Relaxed structures: Fm-3m LaN(100) on Fd-3m Ge(100)

5 cells of LaN(100) on 4 of Ge(100), with [031] along [011]; the film is strained by −4.3% and −4.3% in the plane and +9.2% along its normal. The learned potential PET-MAD placed the film on the substrate, for up to three pairs of terminations. DFT then relaxed up to 6 Å on each side of the interface, with the rest of the substrate held and the rest of the film rigid, and the same atoms of each slab alone.

The interface (64 Ge, 8 H, 45 La and 45 N atoms), relaxed in r2SCAN+rVV10:
162
Lattice="8.0016 0 0 0 8.0016 0 0 0 61.44" pbc="T T F"
H 1.194 2.016 6.951
H 2.812 2.007 6.956
H 5.195 2.016 6.951
H 6.813 2.007 6.956
H 1.194 6.016 6.951
H 2.812 6.008 6.956
H 5.195 6.016 6.951
H 6.813 6.008 6.956
Ge 0.005 2.009 7.895
Ge 4.006 2.009 7.895
Ge 0.005 6.01 7.895
Ge 4.006 6.01 7.895
Ge 0.003 0.008 9.273
Ge 4.004 0.008 9.273
Ge 0.003 4.009 9.273
Ge 4.004 4.009 9.273
Ge 2.004 0.005 10.682
Ge 6.004 0.005 10.682
Ge 2.004 4.005 10.682
Ge 6.004 4.005 10.682
Ge 2.001 2.005 12.103
Ge 6.002 2.005 12.103
Ge 2.001 6.005 12.103
Ge 6.002 6.005 12.103
Ge 0 2 13.519
Ge 4.001 2 13.519
Ge 0 6.001 13.519
Ge 4.001 6.001 13.519
Ge 0 0 14.934
Ge 4.001 0 14.934
Ge 0 4.001 14.934
Ge 4.001 4.001 14.934
Ge 2 0 16.348
Ge 6.001 0 16.348
Ge 2 4.001 16.348
Ge 6.001 4.001 16.348
Ge 2 2 17.763
Ge 6.001 2 17.763
Ge 2 6.001 17.763
Ge 6.001 6.001 17.763
Ge 0 2 19.177
Ge 4.001 2 19.177
Ge 0 6.001 19.177
Ge 4.001 6.001 19.177
Ge 0 0 20.592
Ge 4.001 0 20.592
Ge 0 4.001 20.592
Ge 4.001 4.001 20.592
Ge 2 0 22.006
Ge 6.001 0 22.006
Ge 2 4.001 22.006
Ge 6.001 4.001 22.006
Ge 2 2 23.421
Ge 6.001 2 23.421
Ge 2 6.001 23.421
Ge 6.001 6.001 23.421
Ge 4.005 1.999 24.79
Ge 7.997 6.002 24.788
Ge 7.999 2.003 24.898
Ge 4.003 5.997 24.898
Ge 3.991 0.073 26.257
Ge 3.962 3.923 26.273
Ge 0.034 4.079 26.271
Ge 0.002 7.927 26.256
Ge 1.996 -0.001 27.678
Ge 6 3.998 27.655
Ge 5.998 8.001 27.693
Ge 1.997 3.999 27.768
Ge 6.672 2.019 28.991
Ge 5.322 5.979 28.987
Ge 1.365 1.955 29.068
Ge 2.619 6.045 29.071
La 5.98 3.984 31.72
La 7.608 0.819 31.768
La 4.351 7.157 31.768
La 2.788 2.382 31.896
La 1.169 5.597 31.89
N 5.129 1.588 32.317
N 6.829 6.415 32.315
N 0.323 3.217 32.36
N 3.63 4.782 32.36
N 1.977 7.998 32.374
La 5.187 1.587 34.736
La 6.771 6.395 34.734
La 0.357 3.19 34.77
La 3.597 4.792 34.77
La 1.977 7.991 34.777
N 2.776 2.393 35.138
N 1.179 5.59 35.139
N 7.573 0.786 35.163
N 5.979 3.991 35.179
N 4.385 7.196 35.163
La 7.578 0.79 37.621
La 2.777 2.39 37.621
La 5.978 3.991 37.621
La 1.177 5.591 37.621
La 4.377 7.191 37.621
N 5.18 1.592 38.024
N 0.379 3.193 38.024
N 3.58 4.793 38.024
N 6.781 6.393 38.024
N 1.98 7.994 38.024
La 5.178 1.59 40.509
La 0.377 3.191 40.509
La 3.577 4.791 40.509
La 6.778 6.391 40.509
La 1.977 7.992 40.509
N 7.581 0.792 40.911
N 2.78 2.393 40.911
N 5.98 3.993 40.911
N 1.179 5.593 40.911
N 4.38 7.194 40.911
La 7.578 0.79 43.397
La 2.777 2.39 43.397
La 5.978 3.991 43.397
La 1.177 5.591 43.397
La 4.377 7.191 43.397
N 5.18 1.592 43.799
N 0.379 3.193 43.799
N 3.58 4.793 43.799
N 6.781 6.393 43.799
N 1.98 7.994 43.799
La 5.178 1.59 46.284
La 0.377 3.191 46.284
La 3.577 4.791 46.284
La 6.778 6.391 46.284
La 1.977 7.992 46.284
N 7.581 0.792 46.686
N 2.78 2.393 46.686
N 5.98 3.993 46.686
N 1.179 5.593 46.686
N 4.38 7.194 46.686
La 7.578 0.79 49.172
La 2.777 2.39 49.172
La 5.978 3.991 49.172
La 1.177 5.591 49.172
La 4.377 7.191 49.172
N 5.18 1.592 49.574
N 0.379 3.193 49.574
N 3.58 4.793 49.574
N 6.781 6.393 49.574
N 1.98 7.994 49.574
La 5.184 1.59 52.041
La 0.383 3.19 52.041
La 3.584 4.791 52.041
La 6.785 6.391 52.041
La 1.984 7.991 52.041
N 7.583 0.793 52.279
N 2.782 2.393 52.279
N 5.983 3.994 52.279
N 1.182 5.594 52.279
N 4.383 7.194 52.279
N 5.188 1.589 54.619
N 0.387 3.189 54.619
N 3.587 4.789 54.619
N 6.788 6.39 54.619
N 1.987 7.99 54.619
La 7.585 0.788 54.722
La 2.784 2.389 54.722
La 5.985 3.989 54.722
La 1.184 5.589 54.722
La 4.385 7.19 54.722

The strained slab of Fm-3m LaN(100) alone (45 La and 45 N atoms), relaxed in r2SCAN+rVV10:
90
Lattice="8.0016 0 0 0 8.0016 0 0 0 35.84" pbc="T T F"
La 7.571 0.789 6.652
La 2.77 2.389 6.652
La 5.97 3.989 6.652
La 1.169 5.59 6.652
La 4.37 7.19 6.652
N 5.171 1.588 6.92
N 0.37 3.188 6.92
N 3.57 4.788 6.92
N 6.771 6.388 6.92
N 1.97 7.989 6.92
N 7.571 0.788 9.308
La 5.17 1.588 9.311
N 2.77 2.389 9.308
La 0.369 3.189 9.311
N 5.97 3.989 9.308
La 3.57 4.789 9.311
N 1.169 5.589 9.308
La 6.771 6.389 9.311
N 4.37 7.189 9.308
La 1.97 7.99 9.311
La 7.571 0.788 11.972
La 2.77 2.388 11.972
La 5.971 3.989 11.972
La 1.17 5.589 11.972
La 4.371 7.189 11.972
N 5.174 1.59 12.374
N 0.373 3.191 12.374
N 3.573 4.791 12.374
N 6.774 6.391 12.374
N 1.973 7.991 12.374
La 5.171 1.588 14.86
La 0.37 3.188 14.86
La 3.571 4.789 14.86
La 6.771 6.389 14.86
La 1.97 7.989 14.86
N 7.574 0.79 15.262
N 2.773 2.39 15.262
N 5.974 3.991 15.262
N 1.173 5.591 15.262
N 4.373 7.191 15.262
La 7.571 0.788 17.747
La 2.77 2.388 17.747
La 5.971 3.989 17.747
La 1.17 5.589 17.747
La 4.371 7.189 17.747
N 5.174 1.59 18.149
N 0.373 3.191 18.149
N 3.573 4.791 18.149
N 6.774 6.391 18.149
N 1.973 7.991 18.149
La 5.171 1.588 20.635
La 0.37 3.188 20.635
La 3.571 4.789 20.635
La 6.771 6.389 20.635
La 1.97 7.989 20.635
N 7.574 0.79 21.037
N 2.773 2.39 21.037
N 5.974 3.991 21.037
N 1.173 5.591 21.037
N 4.373 7.191 21.037
La 7.571 0.788 23.522
La 2.77 2.388 23.522
La 5.971 3.989 23.522
La 1.17 5.589 23.522
La 4.371 7.189 23.522
N 5.174 1.59 23.924
N 0.373 3.191 23.924
N 3.573 4.791 23.924
N 6.774 6.391 23.924
N 1.973 7.991 23.924
La 5.178 1.588 26.392
La 0.377 3.188 26.392
La 3.577 4.788 26.392
La 6.778 6.389 26.392
La 1.977 7.989 26.392
N 7.577 0.791 26.63
N 2.776 2.391 26.63
N 5.976 3.991 26.63
N 1.175 5.592 26.63
N 4.376 7.192 26.63
N 5.181 1.587 28.97
N 0.38 3.187 28.97
N 3.581 4.787 28.97
N 6.781 6.388 28.97
N 1.98 7.988 28.97
La 7.578 0.786 29.072
La 2.777 2.386 29.072
La 5.978 3.987 29.072
La 1.177 5.587 29.072
La 4.378 7.187 29.072
